Relaxed crystal structures

NbReB (Cmcm), relaxed in r2SCAN:
{"group": "Cmcm", "cell": {"a": 3.235, "b": 14.75, "c": 3.136}, "sites": [["Nb", "4c", 0, 0.0865, 0.25], ["Re", "4c", 0, 0.2989, 0.25], ["B", "4c", 0, 0.4659, 0.25]]}

Ta3Nb2IrB2 (Amm2), relaxed in r2SCAN:
{"group": "Amm2", "cell": {"a": 3.178, "b": 3.318, "c": 21.592}, "sites": [["Nb", "2a", 0, 0, 0.0578], ["Ta", "2b", 0.5, 0, 0.6397], ["Ir", "2a", 0, 0, 0.2089], ["Ta", "2b", 0.5, 0, 0.7838], ["Nb", "2a", 0, 0, 0.3581], ["Ta", "2b", 0.5, 0, 0.9389], ["B", "2a", 0, 0, 0.4754], ["B", "2b", 0.5, 0, 0.5227]]}

HfNbOsB (Amm2), relaxed in r2SCAN:
{"group": "Amm2", "cell": {"a": 3.2, "b": 3.27, "c": 21.885}, "sites": [["Nb", "2a", 0, 0, 0.0583], ["Os", "2b", 0.5, 0, 0.6335], ["Hf", "2a", 0, 0, 0.2078], ["Os", "2b", 0.5, 0, 0.7819], ["Hf", "2a", 0, 0, 0.3551], ["Nb", "2b", 0.5, 0, 0.943], ["B", "2a", 0, 0, 0.4776], ["B", "2b", 0.5, 0, 0.5217]]}

TaNbReB (Amm2), relaxed in r2SCAN:
{"group": "Amm2", "cell": {"a": 3.178, "b": 3.237, "c": 21.492}, "sites": [["Nb", "2a", 0, 0, 0.0597], ["Re", "2b", 0.5, 0, 0.6366], ["Ta", "2a", 0, 0, 0.2089], ["Re", "2b", 0.5, 0, 0.7837], ["Ta", "2a", 0, 0, 0.3554], ["Nb", "2b", 0.5, 0, 0.9398], ["B", "2a", 0, 0, 0.4759], ["B", "2b", 0.5, 0, 0.522]]}

TaNbReB (Cmcm), relaxed in r2SCAN:
{"group": "Cmcm", "cell": {"a": 3.242, "b": 21.429, "c": 3.166}, "sites": [["Ta", "4c", 0, 0.0599, 0.25], ["Re", "4c", 0, 0.3622, 0.25], ["Nb", "4c", 0, 0.2096, 0.25], ["B", "4c", 0, 0.4766, 0.25]]}

TaNbReB (Amm2), relaxed in PBE:
{"group": "Amm2", "cell": {"a": 3.183, "b": 3.246, "c": 21.6}, "sites": [["Ta", "2a", 0, 0, 0.0594], ["Re", "2b", 0.5, 0, 0.6361], ["Ta", "2a", 0, 0, 0.2088], ["Re", "2b", 0.5, 0, 0.7834], ["Nb", "2a", 0, 0, 0.3554], ["Nb", "2b", 0.5, 0, 0.94], ["B", "2a", 0, 0, 0.4762], ["B", "2b", 0.5, 0, 0.5222]]}

Ta2NbN (C2221), relaxed in r2SCAN:
{"group": "C222_1", "cell": {"a": 4.997, "b": 9.526, "c": 4.983}, "sites": [["Nb", "4a", 0.2872, 0, 0], ["Ta", "8c", 0.8018, 0.1701, 0.0257], ["N", "4b", 0, 0.3404, 0.25]]}
